Relaxed structures: In0.625Al0.375Sb/In0.6875Ga0.3125As0.0625Sb0.9375 on In0.625Al0.375Sb(001)

Each layer is strained to the substrate's lattice, and an alloy is one quasirandom cell.

Bulk In0.6875Ga0.3125As0.0625Sb0.9375, strained in its (001) plane (1 As, 5 Ga, 11 In and 15 Sb atoms), relaxed in r2SCAN+rVV10:
32
Lattice="9.0382 0 0 0 9.0382 0 0 0 12.6912" pbc="T T T"
In 0.016 0.014 0.714
In 4.502 0.034 0.736
Ga 0.02 4.495 0.72
In 4.506 4.485 0.749
Sb 2.139 4.48 2.326
Sb 6.904 4.494 2.297
Sb 2.244 0.024 2.383
Sb 6.793 0.014 2.353
In 6.917 2.254 4.045
In 2.214 6.767 3.973
In 6.829 6.769 3.966
In 2.124 2.253 4.055
Sb 4.512 2.271 5.537
Sb 4.523 6.77 5.572
As 0.012 2.159 5.67
Sb 0 6.88 5.699
In 0.019 4.41 7.129
In 4.502 0.023 7.212
Ga 0.02 0.119 7.154
In 4.497 4.501 7.205
Sb 6.893 0.116 8.726
Sb 2.147 0.025 8.803
Sb 6.795 4.418 8.776
Sb 2.238 4.511 8.853
Ga 2.228 2.268 10.308
Ga 6.813 2.266 10.305
Ga 2.203 6.782 10.29
In 6.819 6.788 10.283
Sb 4.522 2.251 11.715
Sb 0.002 2.345 11.818
Sb 4.421 6.788 11.79
Sb 0.084 6.685 11.895

A superlattice of the two layers (7 Al, 2 As, 6 Ga, 35 In and 46 Sb atoms), relaxed in r2SCAN:
96
Lattice="9.0382 0 0 0 9.0382 0 0 0 38.1719" pbc="T T T"
In 4.514 0.001 0.795
In 0.003 0.101 0.768
In 0.003 4.44 0.781
Al 4.514 4.515 0.815
Sb 6.691 4.503 2.335
Sb 2.252 0.02 2.45
Sb 6.786 0.017 2.426
Sb 2.345 4.501 2.361
In 6.738 2.292 4.047
In 2.275 6.749 4.049
In 6.766 6.747 4.01
In 2.301 2.291 4.09
Sb 9.018 2.356 5.671
Sb 9.018 6.683 5.667
Sb 4.542 6.78 5.73
Sb 4.543 2.261 5.782
In 8.995 0 7.217
Al 4.552 4.532 7.209
Al 8.998 4.521 7.217
Al 4.557 9.028 7.211
Sb 2.261 4.524 8.597
Sb 2.356 9.035 8.689
Sb 6.769 4.523 8.755
Sb 6.675 9.036 8.846
In 2.298 2.289 10.289
Al 6.742 2.285 10.283
In 2.297 6.75 10.295
Al 6.743 6.754 10.287
Sb 8.95 2.253 11.778
Sb 8.95 6.784 11.777
Sb 4.611 2.345 11.901
Sb 4.612 6.691 11.902
In 9.006 4.521 13.424
In 9.003 9.035 13.445
Al 4.556 4.518 13.45
In 4.554 9.037 13.482
Sb 2.343 4.521 14.945
Sb 6.697 4.52 15.025
Sb 2.243 9.031 15.08
Sb 6.797 9.032 15.162
In 2.26 2.306 16.672
In 6.783 2.307 16.734
In 2.272 6.725 16.691
In 6.769 6.725 16.747
Sb 4.505 2.28 18.343
Sb 0.019 2.376 18.368
Sb 0.015 6.647 18.368
Sb 4.507 6.752 18.389
In 0.007 9.028 19.872
In 4.515 0.02 19.977
Ga 0.011 4.513 19.952
In 4.517 4.491 20.056
Sb 2.222 0.002 21.565
Sb 6.818 0.015 21.562
Sb 2.122 4.498 21.558
Sb 6.924 4.488 21.552
In 2.114 2.238 23.235
In 2.204 6.777 23.194
In 6.84 6.778 23.179
In 6.93 2.24 23.265
Sb 4.504 2.265 24.716
Sb 4.526 6.773 24.764
As 0.023 2.155 24.871
Sb 9.037 6.882 24.912
Ga 0.022 0.121 26.341
In 0.022 4.407 26.32
In 4.5 0.025 26.392
In 4.495 4.496 26.382
Sb 6.894 0.115 27.89
Sb 2.146 0.022 27.97
Sb 6.794 4.416 27.952
Sb 2.24 4.511 28.033
In 6.822 6.795 29.445
Ga 2.224 2.258 29.466
Ga 6.818 2.255 29.464
Ga 2.2 6.791 29.455
Sb 4.522 2.234 30.845
Sb 4.42 6.807 30.933
Sb 0.002 2.33 30.976
Sb 0.085 6.704 31.058
Ga 0.022 4.494 32.535
In 4.504 4.482 32.522
In 0.019 0.02 32.599
In 4.499 0.042 32.58
Sb 2.163 4.469 34.099
Sb 6.881 4.495 34.061
Sb 6.773 0.02 34.214
Sb 2.264 0.041 34.255
In 6.876 2.304 35.845
In 2.258 6.728 35.756
In 6.782 6.73 35.757
In 2.16 2.304 35.892
As 9.027 2.277 37.41
Sb 4.527 2.365 37.429
Sb 4.518 6.672 37.422
Sb 0.003 6.781 37.397
